Relaxed structures: Cmcm Ta3N5(110) on P63mc InN(10-10)

1 cell of Ta3N5(110) on 3 of InN(10-10), with [1-10] along [0001]; the film is strained by +4.5% and +3.4% in the plane and −3.5% along its normal. The learned potential PET-MAD placed the film on the substrate, for up to three pairs of terminations. DFT then relaxed up to 6 Å on each side of the interface, with the rest of the substrate held and the rest of the film rigid, and the same atoms of each slab alone.

The interface (48 In, 118 N and 42 Ta atoms), relaxed in r2SCAN+rVV10:
208
Lattice="0 5.723 0 -10.6212 0 0 0 0 60.48" pbc="T T F"
N -8.852 3.538 6.704
N -5.312 3.538 6.704
N -1.771 3.538 6.704
In -8.853 5.551 6.992
In -5.313 5.551 6.992
In -1.772 5.551 6.992
In -7.081 2.881 7.634
In -3.54 2.881 7.634
In 0 2.881 7.634
N -7.083 0.724 7.718
N -3.542 0.724 7.718
N -0.002 0.724 7.718
N -7.081 3.559 9.752
N -3.541 3.559 9.752
N -0.001 3.559 9.752
In -7.082 5.714 9.82
In -3.542 5.714 9.82
In -0.001 5.714 9.82
N -8.852 0.715 10.78
N -5.312 0.715 10.78
N -1.772 0.715 10.78
In -8.851 2.888 10.769
In -5.311 2.888 10.769
In -1.771 2.888 10.769
In -8.851 0.011 12.825
In -5.311 0.011 12.825
In -1.77 0.011 12.825
N -8.851 3.566 12.825
N -5.311 3.566 12.825
N -1.77 3.566 12.825
N -7.081 0.705 13.847
N -3.54 0.705 13.847
N 0 0.705 13.847
In -7.081 2.872 13.847
In -3.54 2.872 13.847
In 0 2.872 13.847
In -7.081 0.011 15.891
In -3.54 0.011 15.891
In 0 0.011 15.891
N -7.081 3.566 15.891
N -3.54 3.566 15.891
N 0 3.566 15.891
N -8.851 0.705 16.913
N -5.311 0.705 16.913
N -1.77 0.705 16.913
In -8.851 2.872 16.913
In -5.311 2.872 16.913
In -1.77 2.872 16.913
In -8.851 0.011 18.957
In -5.311 0.011 18.957
In -1.77 0.011 18.957
N -8.851 3.566 18.957
N -5.311 3.566 18.957
N -1.77 3.566 18.957
N -7.081 0.705 19.979
N -3.54 0.705 19.979
N 0 0.705 19.979
In -7.081 2.872 19.979
In -3.54 2.872 19.979
In 0 2.872 19.979
In -7.081 0.011 22.023
In -3.54 0.011 22.023
In 0 0.011 22.023
N -7.081 3.566 22.023
N -3.54 3.566 22.023
N 0 3.566 22.023
N -8.851 0.705 23.045
N -5.311 0.705 23.045
N -1.77 0.705 23.045
In -8.851 2.872 23.045
In -5.311 2.872 23.045
In -1.77 2.872 23.045
N -5.313 3.594 25.046
In -8.88 0.016 25.106
In -5.313 0.028 25.083
In -1.744 0.016 25.105
N -8.906 3.568 25.092
N -1.715 3.569 25.089
In -7.091 2.891 26.022
In -3.532 2.892 26.015
N -7.092 0.732 26.08
N -3.533 0.733 26.078
N -0.002 0.676 26.226
In -0.002 2.857 26.205
N -7.075 3.631 28.013
N -3.546 3.635 28.001
In -7.062 0.041 28.127
In -3.567 0.042 28.125
N -0.005 3.49 28.327
In -0.006 5.678 28.299
In -5.307 2.939 29.042
N -5.314 0.724 29.144
N -8.806 0.623 29.237
N -1.827 0.627 29.242
In -8.711 2.856 29.187
In -1.922 2.859 29.189
N -7.048 2.368 30.642
N -3.612 2.405 30.629
Ta -5.317 0.966 31.211
N -0.001 1.339 31.206
Ta -8.704 0.499 31.279
Ta -1.911 0.492 31.281
N -9.229 4.362 31.692
N -1.396 4.362 31.691
N -6.786 5.428 31.66
N -3.833 5.445 31.665
Ta -7.334 3.566 32.19
Ta -3.304 3.574 32.191
Ta -0.004 2.918 32.415
N -5.317 2.518 32.613
N -8.687 1.927 32.79
N -1.949 1.936 32.781
N -7.162 3.673 34.196
N -3.477 3.674 34.2
N -0.006 2.989 34.41
Ta -5.319 2.574 34.605
Ta -8.569 1.983 34.796
Ta -2.068 1.983 34.793
N -6.737 1.129 35.1
N -3.902 1.129 35.098
N -9.217 0.186 35.357
N -1.425 0.183 35.356
Ta -7.365 5.071 35.658
Ta -3.28 5.076 35.664
Ta -0.008 4.446 35.894
N -5.323 4.036 36.035
N -8.772 3.366 36.286
N -1.856 3.354 36.286
N -7.174 5.135 37.652
N -3.471 5.137 37.656
N -0.008 4.462 37.904
Ta -5.329 4.053 38.045
Ta -8.588 3.429 38.278
Ta -2.054 3.422 38.275
N -3.897 2.568 38.549
N -6.732 2.575 38.558
N -9.213 1.635 38.88
N -1.429 1.634 38.888
Ta -7.365 0.781 39.155
Ta -3.28 0.786 39.161
Ta -0.008 0.156 39.391
N -5.323 5.47 39.532
N -8.772 4.8 39.783
N -1.856 4.787 39.784
N -7.174 0.845 41.149
N -3.471 0.847 41.153
N -0.008 0.172 41.401
Ta -5.329 5.486 41.542
Ta -8.588 4.862 41.775
Ta -2.054 4.855 41.772
N -3.897 4.001 42.046
N -6.732 4.008 42.056
N -9.213 3.068 42.377
N -1.429 3.067 42.386
Ta -7.365 2.214 42.653
Ta -3.28 2.219 42.658
Ta -0.008 1.589 42.889
N -5.323 1.179 43.03
N -8.772 0.51 43.28
N -1.856 0.497 43.281
N -7.174 2.278 44.646
N -3.471 2.28 44.65
N -0.008 1.605 44.899
Ta -5.329 1.196 45.039
Ta -8.588 0.572 45.273
Ta -2.054 0.565 45.269
N -3.897 5.434 45.543
N -6.732 5.441 45.553
N -9.213 4.502 45.875
N -1.429 4.5 45.883
Ta -7.365 3.647 46.15
Ta -3.28 3.652 46.156
Ta -0.008 3.022 46.386
N -5.323 2.612 46.527
N -8.772 1.943 46.778
N -1.856 1.93 46.778
N -7.174 3.711 48.143
N -3.471 3.713 48.147
N -0.008 3.038 48.396
Ta -5.329 2.629 48.537
Ta -8.588 2.005 48.77
Ta -2.054 1.998 48.767
N -3.897 1.144 49.041
N -6.732 1.151 49.05
N -9.213 0.206 49.27
N -1.421 0.201 49.271
Ta -7.372 5.077 49.603
Ta -3.258 5.075 49.601
Ta -0.008 4.462 49.819
N -5.33 4.028 50.071
N -8.777 3.399 50.301
N -1.858 3.395 50.297
N -7.222 5.326 51.562
N -3.424 5.317 51.56
N -0.013 4.671 51.805
Ta -5.321 4.082 52.137
Ta -8.587 3.516 52.38
Ta -2.049 3.511 52.376
N -3.889 2.744 52.65
N -6.746 2.753 52.662
N -9.257 1.799 52.892
N -1.377 1.796 52.89
Ta -7.345 0.69 53.064
Ta -3.309 0.686 53.059
Ta -0.016 0.22 53.201
N -5.319 0.056 53.429
N -8.781 5.099 53.759
N -1.863 5.094 53.756

The strained slab of Cmcm Ta3N5(110) alone (70 N and 42 Ta atoms), relaxed in r2SCAN+rVV10:
112
Lattice="0 5.723 0 -10.6212 0 0 0 0 38.4" pbc="T T F"
N -7.177 2.012 7.67
N -3.488 2.013 7.673
N -0.022 1.352 8.027
Ta -5.332 1.182 8.226
Ta -8.617 0.696 8.371
Ta -2.048 0.696 8.373
N -6.718 5.325 8.566
N -3.947 5.326 8.569
N -9.215 4.365 8.787
N -1.45 4.366 8.79
Ta -7.396 3.608 9.064
Ta -3.27 3.608 9.068
Ta -0.022 3.008 9.31
N -5.334 2.432 9.635
N -8.742 1.801 9.865
N -1.922 1.802 9.866
N -7.189 3.707 11.119
N -3.479 3.705 11.124
N -0.019 3.046 11.36
Ta -5.336 2.623 11.608
Ta -8.59 2.016 11.832
Ta -2.081 2.015 11.832
N -6.75 1.174 12.13
N -3.921 1.173 12.13
N -9.226 0.22 12.395
N -1.446 0.216 12.398
Ta -7.379 5.105 12.639
Ta -3.295 5.11 12.644
Ta -0.023 4.48 12.875
N -5.337 4.071 13.016
N -8.787 3.401 13.266
N -1.87 3.388 13.267
N -7.188 5.169 14.632
N -3.486 5.171 14.636
N -0.023 4.496 14.885
Ta -5.344 4.087 15.025
Ta -8.602 3.463 15.259
Ta -2.069 3.456 15.255
N -6.747 2.61 15.539
N -3.912 2.602 15.529
N -9.228 1.67 15.86
N -1.444 1.668 15.869
Ta -7.379 0.815 16.136
Ta -3.295 0.82 16.142
Ta -0.023 0.19 16.372
N -5.337 5.504 16.513
N -8.787 4.834 16.764
N -1.87 4.822 16.764
N -7.188 0.879 18.13
N -3.486 0.881 18.134
N -0.023 0.206 18.382
Ta -5.344 5.52 18.523
Ta -8.602 4.896 18.756
Ta -2.069 4.889 18.753
N -6.747 4.043 19.036
N -3.912 4.035 19.027
N -9.228 3.103 19.358
N -1.444 3.102 19.366
Ta -7.379 2.248 19.633
Ta -3.295 2.253 19.639
Ta -0.023 1.623 19.869
N -5.337 1.214 20.011
N -8.787 0.544 20.261
N -1.87 0.531 20.262
N -7.188 2.312 21.627
N -3.486 2.314 21.631
N -0.023 1.639 21.879
Ta -5.344 1.23 22.02
Ta -8.602 0.606 22.253
Ta -2.069 0.599 22.25
N -6.747 5.476 22.534
N -3.912 5.468 22.524
N -9.228 4.536 22.855
N -1.444 4.535 22.863
Ta -7.379 3.681 23.131
Ta -3.295 3.686 23.136
Ta -0.023 3.056 23.367
N -5.337 2.647 23.508
N -8.787 1.977 23.758
N -1.87 1.964 23.759
N -7.188 3.745 25.124
N -3.486 3.747 25.128
N -0.023 3.072 25.377
Ta -5.344 2.663 25.517
Ta -2.069 2.032 25.747
Ta -8.602 2.039 25.751
N -6.747 1.186 26.031
N -3.912 1.179 26.021
N -9.227 0.24 26.25
N -1.435 0.235 26.251
Ta -7.386 5.111 26.584
Ta -3.273 5.109 26.582
Ta -0.022 4.496 26.8
N -5.345 4.062 27.052
N -8.791 3.433 27.281
N -1.872 3.429 27.278
N -7.236 5.36 28.543
N -3.438 5.351 28.541
N -0.027 4.705 28.786
Ta -5.335 4.117 29.118
Ta -2.063 3.546 29.356
Ta -8.602 3.551 29.36
N -6.761 2.787 29.643
N -3.904 2.778 29.631
N -9.271 1.833 29.873
N -1.391 1.83 29.871
Ta -7.36 0.724 30.045
Ta -3.323 0.72 30.04
Ta -0.031 0.254 30.182
N -5.333 0.09 30.409
N -8.796 5.133 30.74
N -1.878 5.128 30.737
